Relaxed structures: Ta3Sr on amorphous SiO2

The learned potential PET-MAD made the oxide and the electrode by melting and quenching. DFT then relaxed the atoms toward forces of 0.1 eV/Å.

A periodic stack of oxide and electrode (O68Si34Sr11Ta33), relaxed in r2SCAN:
146
Lattice="10.5 0 0 0 10.5 0 0 0 26.4695" pbc="T T T"
Si 7.181 9.058 0.116
O 6.757 7.498 0.318
O 5.377 5.182 0.583
O 2.046 7.274 0.612
Si 3.301 8.261 0.86
Si 5.092 3.651 1.029
O 9.177 3.81 1.157
O 6.548 2.984 1.255
Si 0.108 4.556 1.345
Si 5.839 6.573 1.279
O 7.642 9.655 1.534
O 4.497 7.429 1.558
O 1.374 3.607 1.677
O 2.998 9.486 1.851
Si 7.992 3.071 1.983
O 8.522 1.576 2.203
O 4.056 3.613 2.288
O 2.457 1.445 2.479
Si 2.558 3.047 2.614
O 10.429 5.6 2.566
O 6.681 6.202 2.623
Si 8.198 0.09 2.705
Si 2.742 10.479 3.074
O 9.572 9.932 3.2
O 7.714 3.849 3.384
O 7.14 0.216 3.929
Si 7.279 5.334 3.863
O 1.559 9.868 3.971
O 3.993 0.147 4.101
O 2.3 3.5 4.143
Si 10.208 6.151 4.062
O 0.116 7.694 4.085
Si 0.097 9.274 4.238
O 8.634 6.006 4.471
O 4.802 7.519 4.694
O 6.09 5.196 4.985
O 0.741 5.421 5.085
O 0.245 1.7 5.206
Si 2.046 4.518 5.364
Si 6.93 0.217 5.525
Si 4.85 6.087 5.519
O 3.427 5.338 5.638
Si 4.064 0.391 5.697
O 10.135 9.668 5.752
O 5.564 1.034 5.97
Si 5.236 8.368 6.045
O 6.653 9.155 5.956
Si 9.846 0.698 6.19
O 8.233 0.898 6.257
O 2.816 1.242 6.261
Si 1.374 1.975 6.398
O 4.091 9.442 6.46
O 1.685 3.547 6.641
O 5.24 6.947 6.934
O 0.329 1.189 7.479
Sr 5.83 1.109 9.291
Sr 5.354 7.033 9.588
Sr 9.966 1.003 9.896
Sr 2.555 3.733 10.574
Sr 8.758 5.151 10.697
Sr 1.201 8.071 10.709
Ta 7.405 9.602 11.546
Ta 5.677 4.098 12.174
Ta 4.479 9.252 12.246
Ta 7.696 1.947 12.294
Ta 4.957 1.323 12.362
Ta 2.212 0.776 12.557
Ta 3.553 6.326 12.662
Ta 6.395 7.172 12.815
Ta 0.031 2.808 12.984
Ta 9.737 0.062 13.082
Ta 0.809 5.565 13.2
Ta 8.993 7.877 13.315
Ta 2.927 3.286 13.949
Ta 8.212 4.67 13.869
Ta 1.6 8.651 13.889
Ta 6.852 10.063 14.218
Ta 5.991 2.549 14.444
Ta 5.299 5.311 14.624
Ta 4.479 8.067 14.715
Ta 3.906 0.373 14.924
Ta 1.135 1.043 15.063
Ta 8.751 1.852 15.136
Ta 2.567 5.968 15.416
Ta 0.184 4.051 15.466
Ta 10.376 6.841 15.616
Ta 7.277 7.274 15.6
Ta 9.626 9.478 15.591
Ta 7.213 4.054 16.409
Ta 2.337 8.704 16.395
Ta 4.309 3.483 16.453
Ta 6.404 1.253 16.723
Ta 5.596 9.266 16.83
Ta 4.765 6.561 17.046
Si 8.727 5.833 17.394
Sr 2.778 1.056 18.185
Sr 1.61 5.042 18.46
Sr 8.67 8.97 18.738
O 8.934 6.498 19.088
Sr 6.157 3.657 19.472
O 10.054 4.368 20.122
Sr 2.234 8.289 20.182
O 2.581 0.092 20.445
O 0.928 2.159 20.352
Si 9.774 5.993 20.369
O 0.764 6.514 20.482
O 10.1 9.224 20.66
Si 10.433 3.185 21.126
Si 1.764 1.09 21.329
O 9.046 2.501 21.481
O 8.754 6.096 21.649
O 6.545 2.36 21.834
O 2.758 2.122 22.144
Si 9.913 9.883 22.073
O 8.422 0.133 22.265
Si 8.005 1.666 22.346
O 0.644 0.459 22.355
O 6.408 7.198 22.38
O 3.565 7.377 22.387
O 0.66 3.637 22.531
O 3.002 4.782 22.709
Si 7.658 6.212 22.802
Si 2.202 3.388 22.982
O 6.973 4.762 23.091
Si 5.051 7.586 23.159
Si 6.525 3.231 23.276
O 9.909 8.835 23.317
Si 3.175 6.168 23.502
O 5.163 9.073 23.758
O 7.755 2.298 23.859
O 5.113 3.108 23.995
O 8.362 6.818 24.127
O 4.631 6.408 24.248
O 2.532 2.976 24.526
O 1.962 6.393 24.526
Si 9.247 8.113 24.578
O 4.063 0.765 24.743
Si 3.993 2.367 24.906
Si 4.692 9.833 25.116
O 8.309 9.112 25.443
O 10.437 7.681 25.572
Si 1.125 6.664 25.894
O 3.624 8.884 25.869
O 5.955 9.999 26.102
O 4.315 2.765 26.417
O 0.47 5.294 26.431

A periodic stack of oxide and electrode (O68Si34Sr11Ta33), relaxed in r2SCAN:
146
Lattice="10.5 0 0 0 10.5 0 0 0 27.201" pbc="T T T"
O 5.051 2.165 0.208
Si 9.345 8.148 0.884
O 3.075 0.861 1.187
O 7.917 8.837 1.208
Si 6.432 9.45 1.162
O 10.438 9.174 1.466
O 9.716 6.735 1.609
Si 5.551 1.924 1.723
O 6.271 0.472 1.807
O 5.587 8.37 2.023
O 0.894 0.907 2.24
O 6.229 3.295 2.352
O 1.78 6.475 2.596
Si 2.442 1.354 2.659
Si 10.455 10.214 2.677
O 4.239 2.228 2.801
Si 0.181 6.214 2.816
O 3.969 4.933 2.903
O 10.497 4.625 2.998
O 8.947 0.173 3.139
Si 4.917 3.699 3.302
O 1.861 2.748 3.392
Si 5.471 7.898 3.543
Si 3.007 6.086 3.599
O 3.001 0.263 3.779
O 3.976 7.373 3.785
Si 0.444 3.383 3.946
O 9.588 2.481 4.018
O 0.588 9.585 4.037
O 6.534 6.788 4.145
O 10.209 7.003 4.158
Si 8.774 1.162 4.422
O 5.803 9.207 4.465
O 7.201 1.372 4.799
O 5.273 3.791 4.848
O 2.426 5.671 5.033
Si 3.25 0.218 5.365
O 0.71 3.805 5.472
Si 0.414 10.053 5.567
O 9.554 0.462 5.71
O 4.46 1.309 5.673
Si 6.99 6.707 5.718
Si 10.041 7.244 5.735
O 1.758 0.36 6.05
Si 6.085 1.332 5.996
O 8.436 7.349 6.013
Si 5.457 9.138 6.049
O 3.853 9.374 6.106
Si 1.559 4.961 6.325
O 6.943 5.197 6.26
Si 5.721 4.107 6.395
O 0.127 8.659 6.355
O 0.266 6.105 6.602
O 5.92 7.668 6.583
O 6.302 10.366 6.755
O 6.349 2.647 6.899
O 4.61 4.598 7.379
Sr 2.982 3.061 8.573
Sr 8.463 9.755 8.592
Sr 4.772 6.596 8.908
Sr 0.556 6.404 9.206
Sr 7.896 3.543 9.958
Ta 7.241 7.587 11.211
Ta 10.443 1.134 11.403
Ta 4.101 4.543 11.39
Ta 1.01 3.684 11.706
Ta 9.675 8.69 11.711
Ta 7.894 0.276 11.816
Ta 3.203 1.935 11.942
Sr 2.315 9.368 12.191
Ta 1.831 6.153 12.316
Ta 9.427 5.859 12.374
Ta 5.851 2.399 12.521
Ta 4.876 7.181 12.477
Ta 5.474 9.968 12.606
Ta 6.659 5.153 12.784
Ta 8.757 2.939 13.119
Ta 1.241 1.788 13.825
Ta 7.658 8.204 13.785
Ta 3.58 4.059 13.866
Ta 9.585 10.418 14.023
Ta 0.564 4.498 14.327
Ta 0.019 7.484 14.258
Ta 7.061 0.675 14.581
Ta 3.033 6.854 14.632
Ta 4.276 1.369 14.71
Ta 5.005 8.93 15.037
Ta 8.579 5.441 15.12
Ta 6.518 3.361 15.226
Ta 5.823 6.232 15.266
Ta 9.367 2.288 15.688
Ta 1.907 2.872 16.227
Ta 1.34 5.936 16.497
Ta 4.067 4.387 16.552
Sr 1.702 9.782 16.654
Ta 3.881 7.064 17.054
Sr 8.486 8.748 17.126
Ta 10.054 4.182 17.17
Sr 5.857 1.021 17.915
Sr 6.767 5.203 18.461
O 7.44 10.167 19.189
Sr 2.134 4.542 19.344
Si 0.342 9.544 19.692
O 6.997 7.862 20.335
O 0.428 0.59 20.424
Si 7.877 9.319 20.45
O 9.453 8.928 20.476
O 1.634 8.832 20.585
O 4.364 8.447 20.928
O 2.774 6.465 21.13
O 5.345 5.964 21.174
Si 5.718 7.58 21.267
Si 2.799 8.114 21.354
O 1.149 2.775 21.66
O 3.384 4.109 21.828
Si 0.618 1.215 21.855
Si 3.94 5.631 21.932
O 7.441 9.884 21.962
Si 2.02 3.706 22.655
O 6.115 7.852 22.817
O 9.853 1.099 22.944
O 1.619 0.467 22.963
O 2.687 8.274 22.985
O 1.197 5.058 23.051
Si 6.983 9.129 23.322
O 4.066 6.12 23.469
O 2.437 2.98 24.017
Si 0.391 0.456 24.07
Si 3.287 7.374 24.193
O 8.224 8.56 24.193
O 6.004 10.001 24.304
O 10.154 6.733 24.406
Si 0.897 5.694 24.536
O 0.087 9.488 24.675
Si 9.613 8.195 24.913
O 2.128 6.626 25.054
O 4.171 8.293 25.183
O 0.593 1.568 25.258
Si 1.535 2.897 25.368
O 0.76 4.346 25.49
Si 4.979 9.662 25.523
O 3.914 0.365 25.848
O 9.433 7.992 26.499
O 2.59 2.642 26.555
O 5.868 9.457 26.862
Si 3.62 1.477 26.999
